Relaxed structures from a DFT study of Cl substituting for Al at the Σ7 (321)[-111] symmetric tilt grain boundary in CsCl-type NiAl

They can include metastable forms and reference structures, such as a clean host or a free molecule. Learned potentials proposed many of the starting structures, and made any amorphous part.

A slab (Al101ClNi102), relaxed in r2SCAN with the first 30 atoms held:
204
Lattice="8.267 -6.1864 0 6.6136 6.1864 0 0 0 38.38" pbc="T T F"
Al 2.469 1.008 17.353
Al 7.429 1.008 17.353
Al 12.389 1.008 17.353
Ni 3.372 -1.266 17.664
Ni 8.333 -1.266 17.664
Ni 13.293 -1.266 17.664
Al 5.861 -1.213 17.665
Al 10.822 -1.213 17.665
Al 7.515 4.973 17.665
Ni 8.164 -5.253 17.869
Ni 4.858 0.933 17.869
Ni 9.818 0.933 17.869
Al 9.157 -3.253 18.703
Ni 6.627 -3.219 18.742
Al 5.85 2.933 18.703
Al 10.81 2.933 18.703
Ni 3.32 2.967 18.742
Ni 8.281 2.967 18.742
Ni 4.914 -1.077 19.807
Ni 9.875 -1.077 19.807
Al 2.439 -1.022 19.806
Al 7.399 -1.022 19.806
Al 12.36 -1.022 19.806
Ni 6.568 5.109 19.807
Al 7.417 -4.951 20.29
Al 4.11 1.235 20.29
Al 9.071 1.235 20.29
Ni 1.628 1.28 20.394
Ni 6.588 1.28 20.394
Ni 11.548 1.28 20.394
Al 2.546 0.943 6.488
Al 7.506 0.943 6.488
Al 12.467 0.943 6.488
Ni 8.287 -5.303 6.647
Ni 4.981 0.883 6.647
Ni 9.941 0.883 6.647
Al 5.888 -1.257 7.114
Al 10.848 -1.257 7.114
Al 7.542 4.929 7.114
Ni 3.403 -1.179 7.312
Ni 8.363 -1.179 7.312
Ni 13.323 -1.179 7.312
Al 9.189 -3.422 7.821
Al 5.882 2.765 7.821
Al 10.842 2.765 7.82
Ni 6.74 -3.413 7.937
Ni 3.433 2.774 7.938
Ni 8.393 2.774 7.938
Al 4.208 0.541 8.791
Al 9.169 0.541 8.791
Al 14.129 0.541 8.791
Ni 1.72 0.553 8.776
Ni 6.68 0.553 8.776
Ni 11.64 0.553 8.776
Al 2.571 -1.677 9.488
Ni 5.059 -1.708 9.463
Al 7.531 -1.677 9.488
Ni 10.019 -1.708 9.463
Al 12.491 -1.677 9.488
Ni 6.713 4.479 9.463
Al 5.896 -3.88 10.235
Al 2.589 2.307 10.235
Al 7.549 2.307 10.235
Ni 8.39 -3.879 10.258
Ni 5.084 2.308 10.258
Ni 10.044 2.308 10.258
Al 0.907 0.08 11.031
Ni 3.385 0.081 11.032
Al 5.867 0.08 11.031
Ni 8.345 0.081 11.032
Al 10.828 0.08 11.031
Ni 13.305 0.081 11.031
Al 4.228 -2.114 11.799
Ni 6.705 -2.129 11.773
Al 9.189 -2.114 11.799
Ni 11.665 -2.129 11.773
Al 5.882 4.072 11.799
Ni 8.358 4.058 11.772
Ni 9.999 -4.316 12.544
Ni 6.692 1.871 12.544
Ni 11.652 1.871 12.544
Al 7.527 -4.33 12.554
Al 4.22 1.857 12.554
Al 9.18 1.857 12.554
Al 2.592 -0.36 13.29
Al 7.552 -0.36 13.29
Al 12.512 -0.36 13.29
Ni 5.08 -0.336 13.335
Ni 10.04 -0.336 13.335
Ni 6.733 5.85 13.336
Al 5.885 -2.558 14.078
Ni 8.365 -2.602 14.127
Al 10.845 -2.558 14.078
Ni 5.058 3.585 14.128
Al 7.538 3.629 14.078
Ni 10.018 3.585 14.127
Ni 6.634 -4.76 14.834
Ni 3.328 1.426 14.835
Ni 8.287 1.427 14.834
Al 9.157 -4.796 14.897
Al 5.85 1.391 14.897
Al 10.81 1.391 14.897
Ni 1.854 -0.791 15.539
Ni 6.814 -0.791 15.54
Ni 11.775 -0.79 15.54
Al 4.277 -0.73 15.575
Al 9.237 -0.729 15.575
Al 5.93 5.457 15.575
Ni 5.027 -3.038 16.346
Ni 9.987 -3.038 16.346
Ni 6.68 3.149 16.345
Al 7.508 -3.149 16.428
Al 4.201 3.037 16.429
Al 9.162 3.037 16.428
Ni 6.445 -2.781 21.258
Al 8.968 -2.752 21.329
Ni 11.406 -2.781 21.265
Al 4.007 -2.749 21.325
Al 5.659 3.437 21.328
Ni 8.097 3.408 21.258
Al 0.785 -0.5 21.996
Ni 3.281 -0.477 21.968
Al 5.744 -0.501 21.989
Ni 8.239 -0.477 21.965
Al 10.705 -0.504 21.994
Ni 13.202 -0.481 21.969
Ni 8.151 -4.515 22.732
Ni 4.846 1.67 22.725
Al 7.339 1.671 22.748
Ni 9.803 1.672 22.717
Al 12.298 1.667 22.75
Al 2.38 1.67 22.762
Ni 4.889 -2.282 23.534
Al 7.351 -2.287 23.513
Ni 9.846 -2.287 23.548
Al 12.31 -2.291 23.522
Ni 6.541 3.9 23.544
Al 9.005 3.904 23.514
Ni 1.585 -0.084 24.3
Al 4.055 -0.076 24.295
Ni 6.544 -0.082 24.279
Al 9.016 -0.077 24.287
Ni 11.502 -0.089 24.292
Al 13.976 -0.083 24.298
Ni 6.515 -4.062 25.042
Al 8.999 -4.068 25.049
Al 5.688 2.121 25.038
Ni 8.169 2.132 25.041
Al 10.646 2.124 25.025
Ni 3.217 2.121 25.075
Al 10.665 -1.851 25.834
Ni 3.221 -1.84 25.816
Al 5.703 -1.842 25.818
Ni 8.187 -1.845 25.811
Ni 4.875 4.328 25.83
Al 7.358 4.343 25.839
Ni 8.173 -5.831 26.607
Al 2.397 0.368 26.618
Ni 4.869 0.37 26.605
Al 7.349 0.369 26.578
Ni 9.822 0.364 26.591
Al 12.312 0.361 26.585
Ni 4.837 -3.612 27.307
Al 7.332 -3.619 27.319
Ni 6.487 2.565 27.331
Al 8.986 2.571 27.322
Ni 9.814 -3.615 27.358
Al 4.031 2.562 27.382
Al 4.049 -1.386 28.125
Ni 6.544 -1.386 28.097
Al 9.016 -1.403 28.133
Ni 11.507 -1.408 28.127
Al 5.701 4.772 28.149
Ni 8.194 4.793 28.155
Al 8.996 -5.384 28.884
Al 5.678 0.812 28.916
Ni 8.197 0.778 28.864
Al 10.655 0.803 28.864
Ni 13.151 0.78 28.884
Ni 3.232 0.791 28.966
Al 5.669 -3.168 29.548
Ni 8.125 -3.158 29.57
Al 10.646 -3.189 29.631
Al 7.344 3.01 29.565
Ni 9.806 3.025 29.576
Ni 4.855 3.031 29.69
Ni 4.9 -0.997 30.372
Ni 9.869 -0.943 30.42
Al 2.423 -0.913 30.547
Al 7.342 -0.925 30.526
Al 12.311 -0.939 30.503
Ni 6.552 5.224 30.453
Ni 1.471 1.279 31.049
Ni 6.609 1.338 31.029
Ni 11.484 1.297 31.034
Al 9.026 1.212 31.243
Al 7.33 -4.978 31.258
Ni 6.441 -2.812 31.686
Ni 8.152 3.381 31.702
Ni 11.311 -2.709 31.79
Al 4.028 -2.766 31.876
Al 8.922 -2.732 31.855
Al 5.744 3.412 31.933
Cl 4.336 3.194 33.641

A slab (Al101ClNi102), relaxed in r2SCAN with the first 30 atoms held:
204
Lattice="8.267 -6.1864 0 6.6136 6.1864 0 0 0 38.38" pbc="T T F"
Al 2.469 1.008 17.353
Al 7.429 1.008 17.353
Al 12.389 1.008 17.353
Ni 3.372 -1.266 17.664
Ni 8.333 -1.266 17.664
Ni 13.293 -1.266 17.664
Al 5.861 -1.213 17.665
Al 10.822 -1.213 17.665
Al 7.515 4.973 17.665
Ni 8.164 -5.253 17.869
Ni 4.858 0.933 17.869
Ni 9.818 0.933 17.869
Al 9.157 -3.253 18.703
Ni 6.627 -3.219 18.742
Al 5.85 2.933 18.703
Al 10.81 2.933 18.703
Ni 3.32 2.967 18.742
Ni 8.281 2.967 18.742
Ni 4.914 -1.077 19.807
Ni 9.875 -1.077 19.807
Al 2.439 -1.022 19.806
Al 7.399 -1.022 19.806
Al 12.36 -1.022 19.806
Ni 6.568 5.109 19.807
Al 7.417 -4.951 20.29
Al 4.11 1.235 20.29
Al 9.071 1.235 20.29
Ni 1.628 1.28 20.394
Ni 6.588 1.28 20.394
Ni 11.548 1.28 20.394
Al 2.546 0.944 6.488
Al 7.506 0.944 6.488
Al 12.466 0.944 6.488
Ni 8.287 -5.303 6.647
Ni 4.98 0.884 6.647
Ni 9.94 0.884 6.647
Al 5.888 -1.257 7.114
Al 10.848 -1.257 7.115
Al 7.541 4.929 7.114
Ni 3.403 -1.179 7.312
Ni 8.363 -1.179 7.312
Ni 13.323 -1.179 7.312
Al 9.189 -3.422 7.821
Al 5.882 2.765 7.821
Al 10.842 2.765 7.821
Ni 6.739 -3.413 7.937
Ni 3.433 2.774 7.937
Ni 8.393 2.774 7.938
Al 4.208 0.541 8.791
Al 9.168 0.541 8.791
Al 14.128 0.541 8.791
Ni 1.719 0.553 8.776
Ni 6.68 0.554 8.776
Ni 11.64 0.554 8.776
Al 2.571 -1.677 9.488
Ni 5.059 -1.708 9.463
Al 7.531 -1.677 9.488
Ni 10.019 -1.708 9.463
Al 12.491 -1.677 9.488
Ni 6.712 4.479 9.463
Al 5.895 -3.88 10.235
Al 2.588 2.307 10.235
Al 7.549 2.307 10.235
Ni 8.39 -3.879 10.258
Ni 5.083 2.308 10.258
Ni 10.044 2.308 10.258
Al 0.907 0.08 11.031
Ni 3.385 0.081 11.032
Al 5.867 0.08 11.031
Ni 8.345 0.081 11.032
Al 10.827 0.08 11.031
Ni 13.305 0.081 11.032
Al 4.228 -2.114 11.799
Ni 6.704 -2.129 11.773
Al 9.188 -2.114 11.799
Ni 11.665 -2.129 11.773
Al 5.882 4.072 11.799
Ni 8.358 4.058 11.773
Ni 9.999 -4.316 12.544
Ni 6.692 1.871 12.544
Ni 11.652 1.871 12.544
Al 7.527 -4.33 12.554
Al 4.22 1.857 12.554
Al 9.18 1.857 12.554
Al 2.591 -0.359 13.29
Al 7.552 -0.36 13.29
Al 12.512 -0.36 13.29
Ni 5.079 -0.336 13.335
Ni 10.04 -0.336 13.336
Ni 6.733 5.85 13.336
Al 5.884 -2.557 14.078
Ni 8.364 -2.601 14.128
Al 10.845 -2.557 14.078
Ni 5.058 3.585 14.128
Al 7.538 3.629 14.078
Ni 10.018 3.585 14.128
Ni 6.634 -4.76 14.834
Ni 3.327 1.427 14.835
Ni 8.287 1.427 14.835
Al 9.156 -4.796 14.897
Al 5.849 1.391 14.897
Al 10.809 1.391 14.897
Ni 1.854 -0.79 15.54
Ni 6.814 -0.79 15.54
Ni 11.774 -0.79 15.539
Al 4.277 -0.729 15.575
Al 9.237 -0.729 15.575
Al 5.93 5.458 15.575
Ni 5.027 -3.038 16.346
Ni 9.986 -3.038 16.346
Ni 6.68 3.148 16.346
Al 7.508 -3.149 16.428
Al 4.201 3.038 16.428
Al 9.161 3.037 16.428
Ni 6.448 -2.781 21.261
Al 8.968 -2.753 21.331
Ni 11.406 -2.78 21.264
Al 4.008 -2.749 21.326
Al 5.659 3.437 21.325
Ni 8.098 3.406 21.257
Al 0.783 -0.5 21.991
Ni 3.281 -0.474 21.966
Al 5.744 -0.502 21.991
Ni 8.24 -0.48 21.966
Al 10.705 -0.503 21.995
Ni 13.2 -0.48 21.97
Ni 8.151 -4.517 22.736
Ni 4.846 1.673 22.724
Al 7.338 1.669 22.747
Ni 9.802 1.672 22.719
Al 2.381 1.673 22.76
Al 12.299 1.668 22.754
Ni 4.886 -2.282 23.54
Al 7.351 -2.289 23.519
Al 12.312 -2.287 23.522
Ni 6.541 3.899 23.537
Al 9.004 3.903 23.51
Ni 9.849 -2.285 23.55
Ni 1.582 -0.081 24.283
Al 4.055 -0.073 24.291
Ni 6.542 -0.082 24.281
Al 9.016 -0.079 24.289
Ni 11.502 -0.089 24.295
Al 13.975 -0.084 24.298
Al 8.997 -4.067 25.048
Al 5.689 2.122 25.039
Ni 8.168 2.13 25.041
Al 10.648 2.12 25.024
Ni 6.515 -4.068 25.06
Ni 3.217 2.136 25.071
Ni 3.222 -1.844 25.807
Al 5.71 -1.841 25.826
Ni 8.194 -1.847 25.816
Ni 4.882 4.326 25.835
Al 7.358 4.341 25.823
Al 10.675 -1.846 25.852
Ni 8.167 -5.839 26.611
Al 12.311 0.348 26.599
Al 2.389 0.368 26.58
Ni 4.863 0.369 26.6
Al 7.351 0.36 26.573
Ni 9.829 0.364 26.589
Ni 4.848 -3.628 27.301
Al 7.334 -3.626 27.333
Ni 9.816 -3.614 27.35
Ni 6.513 2.561 27.33
Al 8.988 2.57 27.323
Al 4.042 2.578 27.387
Al 4.059 -1.398 28.115
Ni 6.552 -1.389 28.131
Al 9.019 -1.389 28.128
Al 5.707 4.77 28.148
Ni 8.205 4.787 28.113
Ni 11.52 -1.4 28.196
Al 8.997 -5.368 28.873
Ni 3.221 0.773 28.873
Al 5.686 0.814 28.88
Ni 8.168 0.807 28.863
Al 10.641 0.806 28.872
Ni 13.127 0.755 28.916
Al 5.666 -3.173 29.547
Al 10.647 -3.167 29.628
Ni 8.136 -3.13 29.571
Al 7.313 3.043 29.615
Ni 9.804 3.04 29.559
Ni 4.87 3.055 29.698
Ni 4.881 -0.957 30.419
Ni 9.847 -0.938 30.4
Ni 6.567 5.299 30.358
Al 2.385 -0.941 30.536
Al 7.337 -0.908 30.549
Al 12.335 -1.011 30.749
Ni 6.502 1.308 31.028
Ni 11.49 1.292 31.016
Ni 1.545 1.286 31.062
Al 7.352 -4.956 31.242
Al 4.041 1.214 31.205
Al 9.024 1.205 31.223
Ni 6.419 -2.818 31.691
Ni 8.175 3.345 31.734
Ni 11.235 -2.953 31.88
Al 3.997 -2.791 31.875
Al 8.885 -2.775 31.875
Cl 12.462 -1.584 33.075

A slab (Al101ClNi102), relaxed in r2SCAN with the first 30 atoms held:
204
Lattice="8.267 -6.1864 0 6.6136 6.1864 0 0 0 38.38" pbc="T T F"
Al 2.469 1.008 17.353
Al 7.429 1.008 17.353
Al 12.389 1.008 17.353
Ni 3.372 -1.266 17.664
Ni 8.333 -1.266 17.664
Ni 13.293 -1.266 17.664
Al 5.861 -1.213 17.665
Al 10.822 -1.213 17.665
Al 7.515 4.973 17.665
Ni 8.164 -5.253 17.869
Ni 4.858 0.933 17.869
Ni 9.818 0.933 17.869
Al 9.157 -3.253 18.703
Ni 6.627 -3.219 18.742
Al 5.85 2.933 18.703
Al 10.81 2.933 18.703
Ni 3.32 2.967 18.742
Ni 8.281 2.967 18.742
Ni 4.914 -1.077 19.807
Ni 9.875 -1.077 19.807
Al 2.439 -1.022 19.806
Al 7.399 -1.022 19.806
Al 12.36 -1.022 19.806
Ni 6.568 5.109 19.807
Al 7.417 -4.951 20.29
Al 4.11 1.235 20.29
Al 9.071 1.235 20.29
Ni 1.628 1.28 20.394
Ni 6.588 1.28 20.394
Ni 11.548 1.28 20.394
Cl 6.432 5.227 5.17
Al 2.613 0.98 6.498
Al 7.502 0.952 6.496
Al 12.381 1.033 6.519
Ni 8.248 -5.303 6.579
Ni 5.013 0.882 6.657
Ni 9.924 0.901 6.656
Al 5.9 -1.265 7.109
Al 10.822 -1.253 7.101
Al 7.64 4.881 7.132
Ni 3.433 -1.154 7.326
Ni 8.363 -1.174 7.314
Ni 13.278 -1.177 7.288
Al 9.184 -3.432 7.804
Ni 6.753 -3.421 7.916
Al 5.874 2.742 7.875
Ni 3.426 2.783 7.933
Al 10.823 2.783 7.856
Ni 8.392 2.757 7.965
Ni 1.707 0.536 8.72
Ni 6.682 0.537 8.792
Al 9.171 0.532 8.805
Ni 11.647 0.536 8.776
Al 14.131 0.542 8.771
Al 4.214 0.553 8.807
Ni 6.72 4.485 9.411
Al 2.585 -1.676 9.506
Ni 5.065 -1.697 9.46
Al 7.536 -1.686 9.489
Ni 10.022 -1.716 9.458
Al 12.496 -1.679 9.48
Al 5.893 -3.88 10.227
Al 2.578 2.298 10.223
Al 7.541 2.308 10.249
Ni 8.387 -3.882 10.253
Ni 5.073 2.307 10.277
Ni 10.034 2.306 10.268
Al 0.905 0.081 11.011
Ni 3.376 0.091 11.043
Al 5.864 0.081 11.043
Ni 8.343 0.078 11.037
Al 10.827 0.076 11.032
Ni 13.304 0.087 11.021
Al 4.227 -2.112 11.799
Ni 6.699 -2.128 11.771
Al 9.187 -2.118 11.795
Ni 11.665 -2.133 11.768
Al 5.883 4.077 11.788
Ni 8.354 4.069 11.779
Al 7.526 -4.331 12.548
Ni 9.999 -4.321 12.54
Ni 11.65 1.871 12.54
Al 4.219 1.856 12.561
Ni 6.691 1.874 12.553
Al 9.177 1.858 12.559
Al 2.592 -0.359 13.293
Al 7.552 -0.361 13.292
Al 12.512 -0.361 13.284
Ni 5.082 -0.34 13.346
Ni 10.039 -0.341 13.335
Ni 6.734 5.846 13.326
Al 5.886 -2.561 14.078
Ni 8.367 -2.606 14.126
Al 10.845 -2.56 14.076
Ni 5.058 3.586 14.127
Al 7.538 3.629 14.08
Ni 10.021 3.584 14.13
Ni 6.637 -4.762 14.829
Ni 3.327 1.425 14.836
Ni 8.285 1.426 14.837
Al 9.156 -4.798 14.895
Al 5.849 1.391 14.901
Al 10.811 1.389 14.895
Ni 1.855 -0.793 15.54
Ni 6.814 -0.792 15.54
Ni 11.775 -0.792 15.536
Al 4.277 -0.73 15.578
Al 9.237 -0.731 15.574
Al 5.931 5.457 15.572
Ni 5.026 -3.039 16.346
Ni 9.986 -3.038 16.346
Ni 6.68 3.149 16.347
Al 7.508 -3.151 16.427
Al 4.201 3.038 16.428
Al 9.162 3.036 16.429
Ni 6.446 -2.779 21.259
Al 8.968 -2.752 21.327
Ni 11.406 -2.781 21.264
Al 4.007 -2.749 21.326
Al 5.66 3.437 21.328
Ni 8.098 3.407 21.26
Al 0.783 -0.501 21.993
Ni 3.28 -0.476 21.968
Al 5.744 -0.5 21.992
Ni 8.24 -0.478 21.966
Al 10.705 -0.503 21.991
Ni 13.199 -0.479 21.969
Ni 8.15 -4.515 22.732
Ni 4.846 1.672 22.728
Ni 9.806 1.671 22.717
Al 2.38 1.67 22.757
Al 7.339 1.67 22.752
Al 12.3 1.67 22.75
Ni 4.888 -2.281 23.539
Al 7.351 -2.285 23.515
Ni 9.849 -2.285 23.542
Al 12.313 -2.288 23.52
Ni 6.541 3.899 23.546
Al 9.004 3.9 23.514
Ni 1.584 -0.087 24.289
Al 4.057 -0.076 24.296
Ni 6.543 -0.08 24.287
Al 9.016 -0.077 24.288
Ni 11.504 -0.087 24.283
Al 13.976 -0.083 24.296
Al 8.996 -4.067 25.037
Al 5.691 2.122 25.047
Al 10.648 2.121 25.025
Ni 6.517 -4.06 25.051
Ni 3.217 2.129 25.064
Ni 8.172 2.126 25.05
Ni 3.223 -1.851 25.811
Al 5.708 -1.839 25.829
Ni 8.189 -1.843 25.812
Al 10.669 -1.847 25.832
Ni 4.878 4.332 25.83
Al 7.357 4.338 25.834
Ni 8.169 -5.828 26.606
Al 2.39 0.361 26.586
Ni 4.863 0.369 26.608
Al 7.35 0.365 26.587
Ni 9.827 0.363 26.586
Al 12.312 0.36 26.581
Ni 4.848 -3.623 27.304
Al 7.335 -3.614 27.33
Ni 9.809 -3.618 27.323
Al 8.988 2.567 27.335
Al 4.043 2.574 27.383
Ni 6.504 2.567 27.355
Al 4.055 -1.401 28.126
Ni 6.547 -1.386 28.139
Al 9.014 -1.392 28.132
Ni 11.507 -1.395 28.131
Al 5.701 4.778 28.145
Ni 8.197 4.783 28.131
Al 8.992 -5.38 28.881
Ni 3.217 0.768 28.883
Al 5.685 0.814 28.893
Ni 8.181 0.792 28.891
Al 10.651 0.806 28.873
Ni 13.136 0.785 28.883
Al 5.665 -3.172 29.564
Al 10.627 -3.178 29.566
Ni 8.133 -3.142 29.586
Al 7.32 3.032 29.62
Ni 9.811 3.033 29.576
Ni 4.874 3.056 29.722
Ni 4.881 -0.945 30.431
Ni 9.854 -0.932 30.425
Ni 6.56 5.267 30.383
Al 12.327 -0.959 30.543
Al 2.39 -0.934 30.549
Al 7.335 -0.914 30.557
Ni 6.502 1.309 31.049
Ni 11.489 1.287 31.048
Ni 1.537 1.28 31.059
Al 4.029 1.247 31.222
Al 9.019 1.213 31.236
Al 7.35 -4.973 31.253
Ni 6.437 -2.822 31.705
Ni 11.295 -2.82 31.69
Ni 8.176 3.355 31.738
Al 4.009 -2.779 31.882
Al 8.936 -2.764 31.876
